Relaxed structures from a DFT study of Cl on O's site next to interstitial O in Al2O3 (R-3c)

They can include metastable forms, forms that only their symmetry keeps from distorting, and reference structures, such as a clean host or a free molecule. Many lattices were held, and may come from another functional. Learned potentials proposed many of the starting structures, and made any amorphous part.

A supercell with the defect (32 Al, 1 Cl and 48 O atoms, charge +1), relaxed in r2SCAN:
81
Lattice="4.7596 8.2438 0 9.5191 0 0 4.7596 -2.7479 -8.6642" pbc="T T T"
Al 9.516 0.038 -8.426
Al 14.253 0.02 -8.397
Al 16.671 4.138 -8.433
Al 11.967 4.054 -8.281
O 10.431 -1.356 -7.571
O 7.882 -0.089 -7.569
O 10.248 1.502 -7.577
O 15.02 1.492 -7.575
O 8.072 2.768 -7.605
O 10.268 4.023 -7.596
O 15.029 4.006 -7.574
O 17.391 5.63 -7.588
O 5.667 -1.264 -7.45
O 12.607 -0.102 -7.549
O 12.86 2.704 -7.55
O 12.618 5.622 -7.52
Al 7.143 1.397 -6.756
Al 9.522 5.525 -6.758
Al 14.287 5.502 -6.786
Al 11.888 1.362 -6.712
Al 14.279 2.708 -6.257
Al 9.514 2.774 -6.299
Al 7.122 -1.363 -6.221
Al 11.897 -1.386 -6.242
O 8.558 1.428 -5.459
O 13.486 4.168 -5.463
O 4.009 -1.501 -5.394
O 8.787 -1.498 -5.409
O 6.414 0.138 -5.394
O 11.147 0.103 -5.404
O 13.345 1.354 -5.395
O 6.398 2.641 -5.421
O 11.148 2.61 -5.425
O 8.793 4.235 -5.445
O 10.97 5.479 -5.418
O 15.711 5.456 -5.43
Al 9.445 0.095 -4.715
Al 4.759 -0.013 -4.572
Al 7.161 4.104 -4.587
Al 11.836 4.07 -4.579
Al 14.177 5.26 -4.23
Al 11.888 1.341 -4.062
Al 7.085 1.403 -4.11
Al 9.549 5.479 -4.139
O 7.996 -0.009 -3.302
O 10.176 1.282 -3.276
O 7.86 2.852 -3.259
O 5.676 4.077 -3.274
O 10.443 4.119 -3.266
O 7.933 5.308 -3.265
O 12.614 5.34 -3.286
O 10.258 6.97 -3.276
O 3.358 -0.023 -3.241
O 5.486 1.274 -3.23
O 12.61 2.836 -3.242
Cl 15.095 6.897 -3.163
Al 4.746 2.748 -2.392
Al 9.521 2.802 -2.407
Al 11.859 6.802 -2.428
Al 7.546 6.732 -2.305
Al 4.836 0.066 -1.909
Al 9.167 0.173 -1.936
Al 7.143 4.067 -1.908
Al 11.912 4.109 -1.926
O 6.446 -0.088 -1.081
O 4.043 1.521 -1.06
O 8.648 1.626 -1.081
O 6.192 2.76 -1.066
O 10.971 2.789 -1.068
O 4.045 4.036 -1.099
O 8.805 4.034 -1.079
O 11.203 5.59 -1.097
O 8.828 6.829 -1.072
O 13.306 6.872 -1.118
O 2.22 -0.301 -1.045
O 6.502 5.563 -1.041
O 0.973 0.33 -0.823
Al 4.784 5.523 -0.27
Al 2.384 1.447 -0.183
Al 7.084 1.414 -0.189
Al 9.606 5.455 -0.221

A supercell with the defect (32 Al, 1 Cl and 48 O atoms, charge +1), relaxed in HSE06:
81
Lattice="4.7596 8.2438 0 9.5191 0 0 4.7596 -2.7479 -8.6642" pbc="T T T"
Al 9.517 0.039 -8.425
Al 14.252 0.02 -8.398
Al 16.672 4.138 -8.431
Al 11.972 4.054 -8.28
O 10.432 -1.355 -7.571
O 7.884 -0.087 -7.567
O 10.248 1.502 -7.577
O 15.02 1.492 -7.575
O 8.073 2.768 -7.605
O 10.27 4.024 -7.599
O 15.03 4.006 -7.573
O 17.391 5.63 -7.588
O 5.67 -1.266 -7.455
O 12.607 -0.102 -7.548
O 12.861 2.703 -7.549
O 12.62 5.624 -7.523
Al 7.143 1.398 -6.756
Al 9.523 5.525 -6.761
Al 14.288 5.503 -6.789
Al 11.888 1.362 -6.713
Al 14.279 2.707 -6.256
Al 9.514 2.774 -6.3
Al 7.122 -1.364 -6.217
Al 11.898 -1.386 -6.24
O 8.557 1.429 -5.459
O 13.485 4.169 -5.464
O 4.011 -1.501 -5.395
O 8.787 -1.497 -5.409
O 6.414 0.137 -5.393
O 11.147 0.103 -5.403
O 13.345 1.354 -5.394
O 6.397 2.64 -5.42
O 11.147 2.61 -5.426
O 8.793 4.235 -5.446
O 10.97 5.479 -5.419
O 15.711 5.456 -5.43
Al 9.444 0.097 -4.717
Al 4.758 -0.014 -4.57
Al 7.161 4.103 -4.588
Al 11.834 4.069 -4.58
Al 14.176 5.257 -4.23
Al 11.887 1.34 -4.061
Al 7.084 1.402 -4.108
Al 9.549 5.479 -4.139
O 7.996 -0.009 -3.3
O 10.174 1.283 -3.28
O 7.858 2.853 -3.259
O 5.675 4.076 -3.275
O 10.443 4.119 -3.267
O 7.934 5.308 -3.265
O 12.614 5.34 -3.286
O 10.256 6.969 -3.274
O 3.357 -0.024 -3.239
O 5.485 1.273 -3.229
O 12.609 2.835 -3.242
Cl 15.094 6.897 -3.164
Al 4.745 2.748 -2.393
Al 9.52 2.802 -2.409
Al 11.859 6.801 -2.429
Al 7.549 6.73 -2.303
Al 4.835 0.066 -1.905
Al 9.165 0.175 -1.931
Al 7.143 4.065 -1.907
Al 11.912 4.109 -1.926
O 6.446 -0.088 -1.08
O 4.041 1.521 -1.058
O 8.648 1.628 -1.081
O 6.19 2.759 -1.067
O 10.971 2.791 -1.067
O 4.045 4.035 -1.099
O 8.806 4.034 -1.079
O 11.205 5.59 -1.097
O 8.826 6.828 -1.067
O 13.307 6.872 -1.117
O 2.206 -0.305 -1.044
O 6.502 5.559 -1.043
O 0.99 0.328 -0.839
Al 4.786 5.522 -0.273
Al 7.084 1.414 -0.189
Al 2.386 1.455 -0.178
Al 9.608 5.455 -0.224

A supercell with the defect (32 Al, 1 Cl and 48 O atoms, charge +1), relaxed in PBEsol:
81
Lattice="4.7596 8.2438 0 9.5191 0 0 4.7596 -2.7479 -8.6642" pbc="T T T"
Al 9.517 0.039 -8.423
Al 14.253 0.019 -8.396
Al 16.671 4.136 -8.432
Al 11.974 4.056 -8.285
O 10.431 -1.355 -7.569
O 7.886 -0.089 -7.563
O 10.25 1.504 -7.578
O 15.02 1.491 -7.574
O 12.864 2.7 -7.552
O 8.075 2.767 -7.607
O 10.271 4.02 -7.597
O 15.03 4.004 -7.572
O 17.391 5.63 -7.59
O 12.607 -0.105 -7.548
O 12.615 5.626 -7.523
O 5.67 -1.256 -7.445
Al 7.144 1.398 -6.758
Al 9.526 5.525 -6.766
Al 14.285 5.5 -6.789
Al 11.889 1.361 -6.714
Al 14.28 2.707 -6.254
Al 9.516 2.774 -6.299
Al 7.124 -1.361 -6.215
Al 11.898 -1.388 -6.238
O 8.557 1.431 -5.457
O 13.483 4.17 -5.47
O 4.011 -1.503 -5.394
O 8.79 -1.503 -5.407
O 6.416 0.14 -5.393
O 11.148 0.101 -5.402
O 13.343 1.355 -5.394
O 6.399 2.641 -5.422
O 11.147 2.605 -5.422
O 8.795 4.237 -5.447
O 10.972 5.479 -5.419
O 15.711 5.456 -5.429
Al 9.444 0.092 -4.717
Al 4.759 -0.012 -4.574
Al 7.162 4.104 -4.591
Al 11.836 4.069 -4.581
Al 14.177 5.26 -4.229
Al 11.885 1.339 -4.059
Al 7.087 1.404 -4.108
Al 9.549 5.479 -4.14
O 7.994 -0.016 -3.309
O 10.174 1.276 -3.274
O 7.861 2.852 -3.259
O 5.679 4.078 -3.274
O 10.445 4.12 -3.265
O 7.932 5.303 -3.267
O 12.613 5.34 -3.286
O 10.25 6.972 -3.271
O 3.356 -0.022 -3.241
O 5.485 1.274 -3.232
O 12.609 2.837 -3.243
Cl 15.094 6.899 -3.161
Al 4.746 2.749 -2.394
Al 9.522 2.801 -2.408
Al 11.857 6.802 -2.431
Al 7.546 6.731 -2.308
Al 4.833 0.069 -1.906
Al 9.163 0.172 -1.938
Al 7.143 4.066 -1.909
Al 11.912 4.11 -1.924
O 2.213 -0.292 -1.051
O 6.45 -0.09 -1.084
O 4.043 1.523 -1.058
O 8.647 1.632 -1.083
O 6.19 2.759 -1.067
O 10.97 2.787 -1.068
O 4.046 4.036 -1.099
O 8.806 4.035 -1.08
O 11.201 5.591 -1.096
O 8.821 6.838 -1.058
O 13.305 6.867 -1.122
O 6.505 5.568 -1.045
O 0.961 0.324 -0.808
Al 4.787 5.525 -0.275
Al 2.384 1.449 -0.181
Al 7.083 1.412 -0.189
Al 9.604 5.454 -0.22

A supercell with the defect (32 Al, 1 Cl and 48 O atoms, charge +1), relaxed in RPBE:
81
Lattice="4.7596 8.2438 0 9.5191 0 0 4.7596 -2.7479 -8.6642" pbc="T T T"
Al 9.517 0.04 -8.424
Al 14.252 0.019 -8.397
Al 16.672 4.136 -8.433
Al 11.973 4.057 -8.288
O 10.428 -1.355 -7.569
O 7.888 -0.086 -7.563
O 10.252 1.5 -7.577
O 15.023 1.488 -7.575
O 12.859 2.701 -7.554
O 8.071 2.767 -7.607
O 10.274 4.021 -7.593
O 15.033 4.008 -7.572
O 17.394 5.626 -7.591
O 12.608 -0.101 -7.548
O 12.617 5.623 -7.523
O 5.665 -1.253 -7.44
Al 7.144 1.398 -6.757
Al 9.527 5.525 -6.766
Al 14.286 5.5 -6.789
Al 11.889 1.362 -6.714
Al 14.28 2.707 -6.255
Al 9.517 2.774 -6.298
Al 7.124 -1.361 -6.214
Al 11.898 -1.388 -6.238
O 8.562 1.431 -5.456
O 13.482 4.166 -5.469
O 4.008 -1.499 -5.393
O 8.789 -1.499 -5.407
O 6.415 0.137 -5.392
O 11.147 0.097 -5.401
O 13.348 1.355 -5.395
O 6.397 2.644 -5.422
O 11.145 2.607 -5.42
O 8.793 4.234 -5.447
O 10.976 5.479 -5.419
O 15.716 5.456 -5.43
Al 9.446 0.091 -4.716
Al 4.759 -0.012 -4.575
Al 7.163 4.104 -4.591
Al 11.837 4.069 -4.58
Al 14.178 5.261 -4.23
Al 11.885 1.338 -4.058
Al 7.087 1.404 -4.109
Al 9.549 5.48 -4.14
O 7.991 -0.017 -3.31
O 10.179 1.277 -3.27
O 7.863 2.849 -3.261
O 5.676 4.079 -3.273
O 10.441 4.119 -3.265
O 7.933 5.306 -3.267
O 12.616 5.343 -3.286
O 10.253 6.968 -3.272
O 3.353 -0.022 -3.243
O 5.487 1.278 -3.232
O 12.612 2.833 -3.242
Cl 15.095 6.896 -3.162
Al 4.746 2.75 -2.393
Al 9.521 2.8 -2.409
Al 11.858 6.8 -2.43
Al 7.547 6.732 -2.309
Al 4.835 0.07 -1.908
Al 9.162 0.172 -1.941
Al 7.143 4.067 -1.909
Al 11.912 4.108 -1.924
O 2.213 -0.281 -1.056
O 6.448 -0.087 -1.084
O 4.043 1.52 -1.058
O 8.639 1.632 -1.087
O 6.194 2.761 -1.067
O 10.974 2.783 -1.068
O 4.044 4.04 -1.099
O 8.804 4.039 -1.08
O 11.199 5.586 -1.096
O 8.825 6.838 -1.061
O 13.308 6.864 -1.123
O 6.502 5.568 -1.044
O 0.945 0.317 -0.792
Al 4.786 5.525 -0.274
Al 2.386 1.448 -0.18
Al 7.081 1.413 -0.189
Al 9.604 5.454 -0.22
